Relaxed structures from a DFT study of an adatom of Pd on free-standing monolayer 1T-SnS2

They can include metastable forms and reference structures, such as a clean host or a free molecule. Learned potentials proposed many of the starting structures, and made any amorphous part.

A slab (PdS72Sn36, charge +2), relaxed in r2SCAN+rVV10:
109
Lattice="21.931 0 0 -10.9655 18.9928 0 0 0 19" pbc="T T F"
S 19.933 1.185 7.742
S 10.985 16.679 7.722
S 12.792 13.661 7.848
S 16.396 1.052 7.931
S 14.575 4.217 7.906
S 18.228 4.249 7.882
S 7.365 4.254 7.908
S -1.809 7.399 7.92
S 9.11 7.373 7.948
S 12.767 7.366 7.894
S 16.429 7.387 7.873
S 10.938 10.509 7.886
S 14.616 10.527 7.857
S -3.637 10.557 7.884
S -5.458 13.724 7.892
S -1.798 13.738 7.943
S 9.103 13.674 7.909
S 12.764 1.044 7.982
S 1.855 1.077 7.956
S 9.086 1.052 8.021
S 0.014 4.237 8.001
S 10.944 4.202 7.953
S 5.449 7.341 8.027
S 1.848 7.372 8.013
S 7.281 10.529 7.973
S 0.033 10.562 7.954
S 3.667 10.557 8.002
S 1.859 13.735 7.993
S 5.501 13.748 8.012
S -7.29 16.892 7.971
S -3.653 16.91 7.99
S 0.015 16.893 7.996
S 3.691 16.888 8.017
S 7.389 16.934 8.038
S 5.34 1.058 8.165
S 3.58 4.098 8.178
Sn 10.815 18.908 8.631
Sn 5.651 3.263 9.327
Sn -5.481 9.498 9.335
Sn 12.792 9.475 9.349
Sn -7.278 12.607 9.324
Sn 10.963 12.588 9.338
Sn 12.834 15.689 9.333
Sn 18.212 0.077 9.398
Sn 12.775 3.168 9.423
Sn 16.383 3.201 9.368
Sn 20.003 3.272 9.369
Sn 10.963 6.33 9.4
Sn 14.601 6.342 9.364
Sn -3.688 6.388 9.355
Sn -1.829 9.519 9.381
Sn 9.131 9.481 9.409
Sn 7.305 12.638 9.443
Sn -3.637 12.65 9.365
Sn 0.01 12.668 9.429
Sn 9.17 15.732 9.38
Sn -5.447 15.779 9.422
Sn -1.811 15.818 9.443
Sn 14.598 0.009 9.457
Sn 9.17 3.159 9.459
Sn 3.632 6.35 9.541
Sn -0.024 6.388 9.455
Sn 7.321 6.363 9.459
Sn 1.827 9.516 9.459
Sn 5.473 9.499 9.472
Sn 3.659 12.671 9.475
Sn 1.836 15.827 9.474
Sn 5.485 15.829 9.508
Sn -3.652 18.964 9.524
Sn -0.003 18.984 9.471
Sn 1.671 3.208 9.631
Sn -7.353 18.838 9.609
S 9.483 18.133 10.725
S 18.223 2.144 10.831
S 16.431 5.294 10.827
S 14.619 8.446 10.815
S -3.678 8.466 10.829
S -5.479 11.585 10.813
S 12.8 11.59 10.801
S -7.29 14.675 10.828
S 10.972 14.709 10.802
S 7.251 2.136 10.931
S 10.959 2.112 10.928
S 14.611 2.132 10.886
S 5.481 5.211 10.936
S -1.902 5.346 10.862
S 9.132 5.273 10.895
S 12.789 5.286 10.862
S 7.313 8.439 10.925
S 10.971 8.439 10.852
S -0.026 8.476 10.903
S -1.837 11.608 10.862
S 1.825 11.619 10.924
S 5.5 11.624 10.936
S 9.156 11.591 10.866
S -3.644 14.736 10.881
S 0.004 14.768 10.918
S 7.375 14.81 10.917
S -1.809 17.924 10.948
S 1.846 17.942 10.939
S 5.548 17.969 10.927
S 1.799 5.346 10.999
S 3.657 8.469 10.96
S 3.669 14.781 10.957
S -5.439 17.874 10.975
Pd 0.615 0.352 11.121
S -0.29 2.477 11.112
S -8.964 17.498 11.086
S 2.724 1.566 11.278

A slab (PdS72Sn36, charge +2), relaxed in r2SCAN+rVV10:
109
Lattice="21.931 0 0 -10.9655 18.9928 0 0 0 19" pbc="T T F"
S 19.952 1.179 7.857
S 10.996 16.691 7.855
S 1.938 1.119 7.965
S 14.579 4.219 8.047
S 18.237 4.25 8.004
S -1.813 7.408 8.041
S 16.425 7.392 8.013
S 10.943 10.516 8.047
S 14.614 10.528 8.013
S -3.637 10.562 8.034
S -5.457 13.718 8.039
S 12.799 13.667 8.002
S 5.464 1.044 8.138
S 12.781 1.048 8.116
S 9.125 1.051 8.134
S 16.418 1.058 8.064
S 0.005 4.234 8.081
S 3.635 4.21 8.14
S 7.283 4.205 8.13
S 10.932 4.205 8.101
S 1.842 7.392 8.12
S 5.471 7.377 8.136
S 9.107 7.365 8.102
S 12.761 7.368 8.051
S 7.297 10.545 8.117
S 0.032 10.571 8.095
S 3.675 10.568 8.14
S -1.794 13.734 8.094
S 1.864 13.738 8.141
S 9.124 13.689 8.063
S -7.296 16.881 8.077
S -3.642 16.892 8.117
S 0.024 16.891 8.138
S 7.365 16.915 8.141
S 5.508 13.746 8.155
S 3.694 16.891 8.155
Sn 10.899 18.955 8.608
Sn 18.223 0.057 9.521
Sn 16.397 3.204 9.497
Sn -1.898 3.305 9.49
Sn 14.597 6.34 9.508
Sn -3.686 6.393 9.48
Sn -5.48 9.498 9.484
Sn -1.825 9.521 9.522
Sn 12.789 9.472 9.508
Sn -7.272 12.604 9.479
Sn 10.973 12.599 9.497
Sn -3.632 12.652 9.521
Sn -9.052 15.697 9.486
Sn 9.16 15.752 9.519
Sn 10.964 0.001 9.603
Sn 14.601 0.015 9.589
Sn 1.801 3.231 9.592
Sn 5.479 3.163 9.597
Sn 9.124 3.162 9.596
Sn 12.767 3.171 9.56
Sn 7.3 6.321 9.597
Sn 10.949 6.322 9.556
Sn -0.016 6.393 9.555
Sn 3.654 6.352 9.605
Sn 1.833 9.521 9.589
Sn 5.483 9.495 9.604
Sn 9.129 9.471 9.561
Sn 7.313 12.638 9.589
Sn 0.015 12.671 9.581
Sn 3.665 12.67 9.621
Sn -5.436 15.782 9.551
Sn -1.804 15.82 9.587
Sn 1.84 15.831 9.62
Sn 5.487 15.83 9.64
Sn -7.265 18.937 9.588
Sn -3.636 18.981 9.602
S 18.288 2.142 10.947
S 10.999 14.769 10.944
S 3.536 2.04 11.032
S 14.635 2.133 11.017
S 12.795 5.282 11.008
S 16.448 5.292 10.959
S -1.886 5.354 10.978
S 10.972 8.44 11.008
S 14.625 8.444 10.966
S -3.671 8.462 10.967
S -0.018 8.465 11.028
S -5.473 11.584 10.966
S -1.831 11.605 11.013
S 9.165 11.608 11.017
S 12.806 11.599 10.959
S -7.272 14.684 10.975
S -3.643 14.745 11.026
S 9.287 18.022 10.951
Pd 0.307 0.174 11.131
S 7.271 2.091 11.069
S 10.959 2.112 11.057
S -0.195 2.385 11.145
S 1.78 5.291 11.065
S 5.447 5.251 11.07
S 9.127 5.269 11.052
S 3.643 8.447 11.073
S 7.309 8.435 11.058
S 1.831 11.616 11.068
S 5.502 11.618 11.079
S 0.01 14.771 11.067
S 3.678 14.786 11.098
S 7.374 14.811 11.06
S -8.993 17.629 11.144
S -5.492 17.888 11.062
S -1.829 17.924 11.071
S 1.847 17.949 11.078
S 5.548 17.974 11.061

A slab (PdS72Sn36, charge +2, net moment 2 μB), relaxed in r2SCAN+rVV10:
109
Lattice="21.931 0 0 -10.9655 18.9928 0 0 0 19" pbc="T T F"
S 1.962 1.133 7.848
S 19.973 1.133 7.843
S 10.967 16.731 7.844
S 5.5 1.057 7.991
S 9.144 1.059 8.003
S 12.788 1.059 8
S 16.432 1.058 7.984
S 0.002 4.219 8.011
S 3.666 4.235 7.991
S 7.318 4.225 7.995
S 10.966 4.223 8
S 14.614 4.226 7.991
S 18.267 4.236 7.987
S -1.825 7.386 8.018
S 1.827 7.386 8.018
S 5.488 7.389 8.003
S 9.14 7.386 8
S 12.793 7.386 8
S 16.444 7.391 8.003
S 7.311 10.545 8
S 10.967 10.543 7.992
S 14.622 10.546 8.003
S -3.654 10.552 8.018
S 0.001 10.551 8.021
S 3.656 10.551 8.015
S -5.481 13.719 8.018
S -1.827 13.718 8.021
S 1.828 13.717 8.018
S 5.483 13.718 8.012
S 9.132 13.702 7.985
S 12.802 13.703 7.988
S -7.31 16.885 8.011
S -3.656 16.882 8.018
S 0 16.883 8.015
S 3.656 16.882 8.012
S 7.314 16.884 8.005
Sn 0.001 0.001 8.617
Sn 7.349 0 9.474
Sn 10.967 0.001 9.476
Sn 14.585 0 9.468
Sn -1.862 3.247 9.454
Sn 1.863 3.246 9.459
Sn 5.513 3.183 9.457
Sn 9.148 3.172 9.472
Sn 12.784 3.172 9.469
Sn 16.419 3.183 9.452
Sn 7.321 6.337 9.472
Sn 10.966 6.332 9.47
Sn 14.612 6.337 9.47
Sn -3.673 6.364 9.473
Sn 0.001 6.375 9.492
Sn 3.674 6.364 9.474
Sn -5.482 9.497 9.479
Sn -1.827 9.51 9.489
Sn 1.829 9.51 9.488
Sn 5.484 9.497 9.476
Sn 9.139 9.486 9.47
Sn 12.794 9.486 9.471
Sn -7.291 12.631 9.473
Sn 7.292 12.631 9.469
Sn 10.966 12.628 9.453
Sn -3.643 12.656 9.489
Sn 0.001 12.662 9.491
Sn 3.645 12.655 9.485
Sn -9.085 15.758 9.455
Sn -5.444 15.806 9.493
Sn -1.815 15.821 9.488
Sn 1.817 15.821 9.485
Sn 5.446 15.806 9.486
Sn 9.086 15.757 9.452
Sn -7.221 18.983 9.459
Sn 7.225 18.983 9.451
S 3.619 2.089 10.898
S 7.3 2.108 10.935
S 10.967 2.11 10.941
S 14.633 2.107 10.93
S 18.313 2.089 10.892
S 5.476 5.268 10.935
S 9.137 5.275 10.939
S 12.797 5.275 10.938
S 16.457 5.267 10.932
S 7.311 8.443 10.941
S 10.966 8.445 10.938
S 14.622 8.442 10.942
S 9.141 11.619 10.931
S 12.79 11.619 10.933
S 7.297 14.761 10.948
S 10.965 14.816 10.893
S 5.466 17.933 10.947
S -0.001 2.295 11.023
S -1.831 5.294 10.953
S 1.833 5.295 10.954
S -3.656 8.445 10.954
S 3.658 8.446 10.954
S 0.001 8.451 10.963
S -5.48 11.605 10.955
S -1.825 11.608 10.962
S 1.828 11.608 10.96
S 5.482 11.605 10.951
S -7.296 14.76 10.953
S -3.646 14.768 10.963
S 0.002 14.772 10.96
S 3.649 14.769 10.958
S -8.977 17.845 11.024
S 8.978 17.846 11.019
S -5.463 17.933 10.955
S -1.822 17.938 10.954
S 1.826 17.938 10.95
Pd 0 0 11.157

A slab (PdS72Sn36), relaxed in r2SCAN+rVV10:
109
Lattice="21.931 0 0 -10.9655 18.9928 0 0 0 19" pbc="T T F"
S 1.96 1.133 7.859
S 19.971 1.132 7.862
S -3.655 10.552 7.949
S 0.001 10.555 7.947
S 3.658 10.553 7.95
S -1.824 13.717 7.946
S 1.827 13.718 7.948
S 10.965 16.731 7.861
S 5.477 1.048 8.003
S 16.457 1.047 8.011
S 9.138 1.06 7.967
S 12.798 1.06 7.971
S 3.644 4.22 8.004
S 7.302 4.216 7.978
S 10.968 4.221 7.97
S 14.632 4.216 7.983
S 18.288 4.219 8.009
S 0 4.251 7.996
S -1.828 7.395 7.964
S 1.83 7.396 7.963
S 5.486 7.384 7.966
S 9.139 7.388 7.969
S 12.795 7.387 7.97
S 16.448 7.383 7.969
S 7.316 10.554 7.968
S 10.967 10.565 7.98
S 14.617 10.553 7.967
S -5.475 13.713 7.962
S 5.478 13.714 7.967
S 9.135 13.73 8.008
S 12.797 13.729 8.006
S -7.284 16.869 7.994
S -3.646 16.881 7.962
S 0.002 16.885 7.951
S 3.649 16.881 7.968
S 7.285 16.87 8
Sn 0.001 0.001 8.687
Sn 10.967 -0.001 9.427
Sn 9.139 3.168 9.438
Sn 12.794 3.168 9.442
Sn 7.313 6.331 9.437
Sn 10.967 6.332 9.433
Sn 14.621 6.331 9.441
Sn -3.657 6.355 9.448
Sn 0.001 6.364 9.446
Sn 3.659 6.355 9.444
Sn -5.479 9.499 9.426
Sn -1.827 9.507 9.417
Sn 1.83 9.507 9.417
Sn 5.482 9.499 9.425
Sn 9.14 9.497 9.439
Sn 12.793 9.497 9.439
Sn -7.291 12.65 9.445
Sn 7.293 12.65 9.448
Sn -3.647 12.658 9.416
Sn 0.001 12.663 9.409
Sn 3.649 12.658 9.419
Sn -5.454 15.813 9.444
Sn -1.818 15.825 9.417
Sn 1.821 15.825 9.42
Sn -3.633 18.985 9.443
Sn -1.818 3.222 9.506
Sn 1.82 3.222 9.502
Sn 5.482 3.166 9.463
Sn 16.451 3.166 9.47
Sn 10.967 12.665 9.467
Sn -9.084 15.809 9.503
Sn 5.456 15.813 9.451
Sn 9.087 15.809 9.507
Sn -7.265 18.959 9.501
Sn 3.635 18.985 9.451
Sn 7.268 18.959 9.508
S 3.641 2.102 10.924
S 7.319 2.11 10.911
S 10.965 2.11 10.899
S 14.613 2.111 10.917
S 18.294 2.103 10.93
S 5.487 5.285 10.911
S 9.142 5.279 10.901
S 12.791 5.279 10.903
S 16.446 5.286 10.916
S -1.844 5.357 10.93
S 1.848 5.357 10.927
S 7.31 8.443 10.897
S 10.967 8.439 10.902
S 14.623 8.444 10.898
S -3.659 8.466 10.897
S 0.001 8.473 10.895
S 3.662 8.465 10.895
S -5.465 11.593 10.896
S -1.822 11.611 10.882
S 1.824 11.61 10.883
S 5.467 11.591 10.898
S 9.134 11.601 10.914
S 12.8 11.602 10.913
S -7.249 14.718 10.927
S 7.252 14.717 10.932
S -3.628 14.759 10.893
S 0 14.768 10.883
S 3.63 14.758 10.898
S 10.968 14.792 10.927
S -5.403 17.915 10.926
S -1.805 17.932 10.896
S 1.805 17.932 10.899
S 5.406 17.915 10.933
S 0.002 2.336 11.003
S -8.943 17.828 11.001
S 8.947 17.827 11.005
Pd 0.001 0.003 11.141

A slab (PdS72Sn36, charge +1, net moment 1 μB), relaxed in r2SCAN+rVV10:
109
Lattice="21.931 0 0 -10.9655 18.9928 0 0 0 19" pbc="T T F"
S 1.961 1.132 7.905
S 19.973 1.151 7.858
S 10.983 16.721 7.858
S 9.129 1.055 8.029
S 12.792 1.054 8.018
S 16.446 1.05 8.019
S 0.005 4.237 8.024
S 7.288 4.207 8.037
S 10.948 4.212 8.013
S 14.605 4.216 7.99
S 18.26 4.234 7.98
S -1.82 7.399 7.972
S 1.837 7.391 8.014
S 5.479 7.378 8.028
S 9.122 7.375 8.013
S 12.777 7.377 7.985
S 16.433 7.386 7.962
S 10.953 10.54 7.99
S 14.613 10.539 7.962
S -3.648 10.556 7.957
S 0.017 10.562 7.985
S 3.669 10.559 8.013
S 7.309 10.551 8.018
S -5.468 13.717 7.973
S -1.81 13.727 7.986
S 1.847 13.729 8.01
S 5.497 13.73 8.033
S 9.133 13.717 8.019
S 12.796 13.696 7.981
S -7.294 16.878 8.025
S -3.647 16.888 8.015
S 0.013 16.89 8.014
S 3.673 16.888 8.033
S 5.464 1.043 8.063
S 3.635 4.21 8.062
S 7.326 16.892 8.051
Sn 10.95 18.984 8.648
Sn 14.608 6.335 9.448
Sn -3.674 6.376 9.434
Sn -5.48 9.498 9.424
Sn -1.826 9.514 9.434
Sn 12.79 9.483 9.449
Sn -7.28 12.623 9.435
Sn -3.639 12.654 9.434
Sn 10.967 0 9.488
Sn 14.604 0.003 9.496
Sn 18.234 0.005 9.506
Sn 1.808 3.226 9.548
Sn 5.477 3.162 9.52
Sn 9.13 3.164 9.496
Sn 12.779 3.169 9.476
Sn 16.422 3.184 9.46
Sn -1.866 3.271 9.476
Sn 7.305 6.325 9.496
Sn 10.956 6.325 9.471
Sn -0.008 6.38 9.474
Sn 3.656 6.353 9.503
Sn 1.832 9.514 9.469
Sn 5.483 9.497 9.488
Sn 9.134 9.483 9.476
Sn 7.305 12.646 9.496
Sn 10.968 12.63 9.461
Sn 0.009 12.667 9.458
Sn 3.657 12.664 9.486
Sn -9.066 15.741 9.477
Sn -5.444 15.796 9.475
Sn -1.811 15.822 9.47
Sn 1.831 15.828 9.487
Sn 5.472 15.821 9.515
Sn 9.121 15.788 9.506
Sn -7.268 18.945 9.549
Sn -3.635 18.983 9.504
S 14.623 2.121 10.943
S 18.289 2.126 10.917
S 12.793 5.28 10.931
S 16.446 5.29 10.911
S -1.872 5.363 10.927
S 10.969 8.439 10.931
S 14.626 8.444 10.905
S -3.665 8.467 10.9
S -0.01 8.473 10.93
S -5.466 11.585 10.901
S -1.825 11.608 10.911
S 1.826 11.614 10.94
S 9.148 11.603 10.943
S 12.804 11.598 10.911
S -7.258 14.691 10.929
S -3.633 14.748 10.93
S 0.006 14.767 10.941
S 10.985 14.776 10.917
S 3.594 2.075 10.976
S 7.299 2.1 10.974
S 10.963 2.109 10.954
S 1.815 5.333 10.978
S 5.468 5.271 10.973
S 9.135 5.274 10.955
S 7.308 8.44 10.954
S 3.651 8.461 10.956
S 5.483 11.607 10.959
S 3.653 14.771 10.966
S 7.31 14.765 10.977
S -5.441 17.898 10.979
S -1.813 17.925 10.957
S 1.828 17.938 10.96
S 5.477 17.941 10.977
S 9.112 17.922 10.963
Pd 0.183 0.107 11.142
S -0.11 2.394 11.069
S -8.951 17.701 11.068

A slab (PdS72Sn36, charge +2), relaxed in HSE06:
109
Lattice="21.9573 0 0 -10.9787 19.0156 0 0 0 19" pbc="T T F"
S 19.948 1.192 7.72
S 11.006 16.679 7.72
S 16.404 1.059 7.917
S 14.594 4.23 7.91
S 7.383 4.263 7.9
S 18.254 4.258 7.887
S -1.81 7.413 7.936
S 12.787 7.383 7.914
S 16.451 7.404 7.896
S 10.96 10.524 7.911
S 14.637 10.545 7.896
S -3.643 10.574 7.917
S -5.464 13.741 7.935
S 9.119 13.676 7.918
S 12.814 13.68 7.887
S 12.774 1.046 7.983
S 1.837 1.061 7.986
S 9.091 1.05 8.031
S 0.019 4.24 8.012
S 10.961 4.211 7.956
S 5.455 7.348 8.032
S 1.85 7.38 8.023
S 9.127 7.387 7.956
S 7.292 10.54 7.984
S 0.03 10.577 7.974
S 3.671 10.569 8.012
S 1.858 13.749 8.009
S -1.804 13.753 7.973
S 5.507 13.762 8.02
S -7.297 16.912 8.012
S -3.662 16.927 8.023
S 0.01 16.91 8.012
S 3.694 16.904 8.02
S 7.406 16.953 8.036
S 5.332 1.055 8.197
S 3.579 4.09 8.197
Sn 10.801 18.913 8.589
Sn 16.404 3.208 9.349
Sn 5.67 3.274 9.306
Sn 10.98 12.602 9.35
Sn 14.611 0.009 9.436
Sn 18.222 0.084 9.355
Sn 9.187 3.163 9.445
Sn 12.793 3.172 9.408
Sn 20.032 3.275 9.357
Sn 10.979 6.339 9.395
Sn -3.689 6.396 9.355
Sn 7.333 6.374 9.445
Sn 14.621 6.35 9.366
Sn -5.485 9.51 9.355
Sn -1.83 9.53 9.388
Sn 9.144 9.493 9.409
Sn 12.81 9.487 9.366
Sn -7.284 12.623 9.354
Sn 7.313 12.649 9.437
Sn -3.64 12.665 9.388
Sn 0.01 12.683 9.437
Sn 9.184 15.739 9.356
Sn 12.852 15.711 9.357
Sn -5.452 15.798 9.45
Sn -0.024 6.395 9.45
Sn 3.637 6.354 9.532
Sn 1.83 9.526 9.455
Sn 5.48 9.508 9.463
Sn 3.663 12.684 9.471
Sn -1.814 15.837 9.455
Sn 1.838 15.845 9.47
Sn 5.49 15.847 9.497
Sn -3.658 18.988 9.531
Sn -0.004 19.007 9.462
Sn 1.666 3.206 9.64
Sn -7.369 18.855 9.64
S 9.52 18.174 10.664
S 18.245 2.136 10.79
S -1.903 5.348 10.84
S 12.804 5.287 10.839
S 16.453 5.294 10.806
S 10.981 8.445 10.84
S -3.677 8.471 10.823
S 14.637 8.451 10.812
S -5.481 11.595 10.823
S 12.811 11.601 10.806
S -7.299 14.694 10.839
S 10.973 14.733 10.791
S 10.977 2.116 10.9
S 14.632 2.133 10.851
S 7.268 2.151 10.904
S 5.497 5.218 10.904
S 9.142 5.278 10.866
S 7.321 8.448 10.901
S -0.021 8.484 10.888
S 3.665 8.476 10.937
S -1.832 11.619 10.86
S 1.832 11.631 10.908
S 5.506 11.636 10.913
S 9.163 11.605 10.852
S -3.642 14.756 10.887
S 0.01 14.787 10.908
S 3.677 14.8 10.935
S 7.385 14.831 10.885
S -1.806 17.951 10.936
S 1.852 17.966 10.912
S 5.558 17.995 10.885
S 1.803 5.354 10.98
S -5.44 17.9 10.979
Pd 0.62 0.358 11.129
S -0.29 2.476 11.092
S -8.979 17.527 11.092
S 2.7 1.559 11.28

A slab (PdS72Sn36, charge +2, net moment 2 μB), relaxed in HSE06:
109
Lattice="21.9573 0 0 -10.9787 19.0156 0 0 0 19" pbc="T T F"
S 1.944 1.123 7.81
S 20.012 1.123 7.812
S 10.979 16.77 7.811
S 5.506 1.059 7.92
S 9.154 1.058 7.932
S 12.805 1.059 7.933
S 16.452 1.061 7.923
S 3.67 4.239 7.919
S 7.328 4.231 7.92
S 10.98 4.228 7.929
S 14.63 4.232 7.926
S 18.287 4.239 7.925
S 1.826 7.391 7.95
S 5.494 7.398 7.931
S 9.152 7.395 7.929
S 12.809 7.395 7.933
S 16.464 7.399 7.94
S 3.66 10.564 7.944
S 7.319 10.56 7.933
S 10.98 10.554 7.926
S 14.64 10.559 7.94
S 1.831 13.734 7.948
S 5.492 13.738 7.949
S 9.144 13.718 7.922
S 12.815 13.717 7.925
S -3.664 16.902 7.95
S 0 16.903 7.944
S 3.665 16.903 7.949
S -0.001 4.215 7.959
S -1.828 7.391 7.954
S -3.66 10.564 7.951
S -0.001 10.563 7.951
S -5.492 13.737 7.954
S -1.832 13.734 7.951
S -7.329 16.908 7.958
S 7.33 16.909 7.958
Sn 0 0 8.618
Sn 7.358 -0.001 9.389
Sn 10.979 0 9.391
Sn 14.6 -0.001 9.391
Sn 5.524 3.189 9.367
Sn 9.16 3.176 9.383
Sn 12.798 3.175 9.386
Sn 16.434 3.189 9.373
Sn -1.874 3.255 9.384
Sn 1.874 3.255 9.38
Sn 7.33 6.345 9.383
Sn 10.979 6.339 9.385
Sn 14.628 6.345 9.39
Sn -3.678 6.373 9.397
Sn 0 6.383 9.414
Sn 3.679 6.373 9.389
Sn -5.489 9.508 9.4
Sn -1.83 9.522 9.406
Sn 1.83 9.522 9.401
Sn 5.49 9.508 9.391
Sn 9.149 9.496 9.385
Sn 12.809 9.495 9.39
Sn -7.299 12.644 9.396
Sn 7.299 12.644 9.39
Sn 10.979 12.637 9.373
Sn -3.648 12.67 9.405
Sn 0 12.677 9.403
Sn 3.648 12.67 9.399
Sn -9.097 15.765 9.383
Sn -5.451 15.825 9.414
Sn -1.817 15.84 9.401
Sn 1.818 15.84 9.4
Sn 5.452 15.825 9.411
Sn 9.097 15.765 9.382
Sn -7.223 19.011 9.38
Sn 7.223 19.011 9.382
S 3.629 2.095 10.8
S 7.309 2.111 10.831
S 10.978 2.112 10.839
S 14.648 2.11 10.835
S 18.329 2.094 10.804
S 5.483 5.275 10.831
S 9.146 5.281 10.835
S 12.81 5.28 10.839
S 16.475 5.274 10.838
S 7.318 8.451 10.839
S 10.978 8.454 10.839
S 14.638 8.451 10.846
S 9.151 11.63 10.834
S 12.805 11.631 10.838
S 10.978 14.826 10.803
S 0.001 2.286 10.929
S -1.833 5.299 10.862
S 1.835 5.3 10.858
S -3.66 8.456 10.859
S 0.002 8.463 10.864
S 3.661 8.456 10.851
S -5.485 11.618 10.858
S -1.827 11.622 10.861
S 1.829 11.622 10.857
S 5.486 11.618 10.851
S -7.306 14.779 10.861
S -3.649 14.786 10.864
S 0.001 14.789 10.857
S 3.65 14.784 10.861
S 7.306 14.778 10.858
S -8.999 17.874 10.928
S 8.999 17.872 10.929
S -5.471 17.955 10.858
S -1.825 17.958 10.851
S 1.825 17.958 10.852
S 5.472 17.954 10.858
Pd -0.001 0 11.19

A slab (PdS72Sn36, charge -1, net moment 1 μB), relaxed in r2SCAN+rVV10:
109
Lattice="21.931 0 0 -10.9655 18.9928 0 0 0 19" pbc="T T F"
S 1.98 1.142 7.858
S 19.955 1.142 7.859
S 0.002 10.544 7.935
S -3.656 10.55 7.943
S 3.661 10.55 7.943
S -1.832 13.721 7.935
S 1.836 13.721 7.935
S 10.967 16.709 7.859
S 0.002 16.887 7.944
S 5.467 1.052 8.01
S 9.145 1.066 7.968
S 12.79 1.066 7.968
S 16.467 1.052 8.01
S 0.002 4.247 8
S 3.645 4.207 8.01
S 7.302 4.215 7.986
S 10.967 4.211 7.973
S 14.632 4.215 7.986
S 18.289 4.208 8.01
S -1.82 7.395 7.959
S 1.824 7.395 7.959
S 5.497 7.386 7.968
S 9.131 7.391 7.973
S 12.803 7.391 7.973
S 16.438 7.386 7.967
S 7.319 10.542 7.968
S 14.616 10.542 7.967
S 10.967 10.563 7.986
S -5.47 13.718 7.959
S 5.474 13.718 7.96
S 9.145 13.734 8.011
S 12.789 13.734 8.01
S -7.285 16.87 8.001
S -3.648 16.873 7.96
S 3.652 16.873 7.96
S 7.289 16.87 8.001
Sn 0.002 0 8.68
Sn 10.968 -0.001 9.425
Sn 9.139 3.167 9.445
Sn 12.795 3.167 9.445
Sn 7.313 6.33 9.445
Sn 10.967 6.331 9.439
Sn 14.622 6.33 9.444
Sn -3.656 6.351 9.447
Sn 0.002 6.361 9.446
Sn 3.659 6.351 9.448
Sn -5.48 9.497 9.424
Sn -1.827 9.504 9.409
Sn 1.83 9.504 9.409
Sn 5.483 9.497 9.425
Sn 9.141 9.496 9.444
Sn 12.794 9.496 9.444
Sn -7.292 12.65 9.447
Sn -3.647 12.657 9.41
Sn 0.002 12.662 9.396
Sn 3.651 12.657 9.41
Sn 7.296 12.65 9.448
Sn -5.455 15.812 9.447
Sn -1.818 15.824 9.41
Sn 1.822 15.825 9.41
Sn 5.459 15.813 9.447
Sn -3.635 18.985 9.448
Sn 3.639 18.985 9.448
Sn -1.816 3.216 9.51
Sn 1.819 3.216 9.511
Sn 5.482 3.164 9.473
Sn 16.453 3.164 9.473
Sn 10.968 12.665 9.473
Sn -9.087 15.812 9.511
Sn 9.091 15.812 9.512
Sn -7.27 18.959 9.511
Sn 7.274 18.96 9.511
S 3.643 2.102 10.936
S 7.322 2.118 10.921
S 10.967 2.107 10.903
S 14.613 2.118 10.921
S 18.292 2.103 10.936
S 5.496 5.281 10.921
S 9.135 5.273 10.911
S 12.8 5.273 10.91
S 16.439 5.281 10.921
S -1.835 5.354 10.933
S 1.838 5.354 10.934
S 7.309 8.444 10.903
S 10.968 8.448 10.91
S 14.626 8.444 10.902
S -3.656 8.474 10.895
S 0.002 8.475 10.889
S 3.66 8.474 10.895
S -5.454 11.588 10.895
S -1.826 11.606 10.874
S 1.83 11.606 10.874
S 5.458 11.588 10.895
S 9.142 11.595 10.921
S 12.793 11.595 10.921
S -7.245 14.726 10.934
S 7.249 14.726 10.934
S -3.624 14.756 10.89
S 0.002 14.773 10.874
S 3.628 14.756 10.89
S 10.968 14.789 10.936
S -5.408 17.906 10.934
S -1.796 17.924 10.895
S 1.8 17.924 10.895
S 5.412 17.907 10.934
S 0.001 2.337 11.016
S -8.94 17.825 11.017
S 8.943 17.825 11.018
Pd 0.003 -0.001 11.142
